Relaxed surfaces of Ga2HfBr6 (P-31m)

Miller indices refer to the conventional cell with roughly a = 7.6 Å, c = 6.9 Å. A slab's termination, or an adsorbate's site, needn't be the most stable one. Unless it was free, the lattice is the bulk crystal's, which may come from another functional.

A (0001) slab (18 Br, 6 Ga and 3 Hf atoms), relaxed in r2SCAN+rVV10:
27
Lattice="7.4018 0 0 -3.7009 6.4102 0 0 0 30.4101" pbc="T T F"
Br 5.273 0 7.473
Br 1.064 1.844 7.473
Br -2.636 4.566 7.473
Hf 0 0 8.996
Ga 3.701 2.137 8.989
Ga 0 4.273 8.989
Br 2.138 0 10.508
Br -1.069 1.851 10.508
Br 2.632 4.559 10.508
Br 5.265 0 13.692
Br 1.068 1.851 13.692
Br -2.632 4.56 13.692
Hf 0 0 15.205
Ga 3.701 2.137 15.205
Ga 0 4.273 15.205
Br 2.137 0 16.718
Br -1.068 1.851 16.718
Br 2.632 4.56 16.718
Br 5.264 0 19.902
Br 1.069 1.851 19.902
Br -2.632 4.559 19.902
Hf 0 0 21.414
Ga 3.701 2.137 21.421
Ga 0 4.273 21.421
Br 2.129 0 22.937
Br -1.064 1.844 22.937
Br 2.636 4.566 22.937

A (0001) slab (24 Br, 8 Ga and 4 Hf atoms), relaxed in r2SCAN+rVV10 with the first 12 atoms held:
36
Lattice="7.4018 0 0 -3.7009 6.4102 0 0 0 36.5899" pbc="T T F"
Hf 0 0 15.205
Ga 3.701 2.137 15.205
Ga 0 4.273 15.205
Br 2.137 0 16.73
Br -1.068 1.851 16.73
Br 2.632 4.56 16.73
Br 5.265 0 19.859
Br 1.068 1.851 19.859
Br -2.632 4.56 19.859
Hf 0 0 21.385
Ga 3.701 2.137 21.385
Ga 0 4.273 21.385
Br 5.273 0 7.473
Br 1.064 1.844 7.473
Br -2.636 4.566 7.473
Hf 0 0 8.996
Ga 3.701 2.137 8.989
Ga 0 4.273 8.989
Br 2.138 0 10.508
Br -1.069 1.851 10.508
Br 2.632 4.559 10.508
Br 5.265 0 13.692
Br 1.068 1.851 13.692
Br -2.632 4.56 13.692
Br 2.137 0 22.898
Br -1.068 1.851 22.898
Br 2.632 4.56 22.898
Br 5.264 0 26.082
Br 1.069 1.851 26.082
Br -2.632 4.559 26.082
Hf 0 0 27.594
Ga 3.701 2.137 27.601
Ga 0 4.273 27.601
Br 2.129 0 29.117
Br -1.064 1.844 29.117
Br 2.636 4.566 29.117
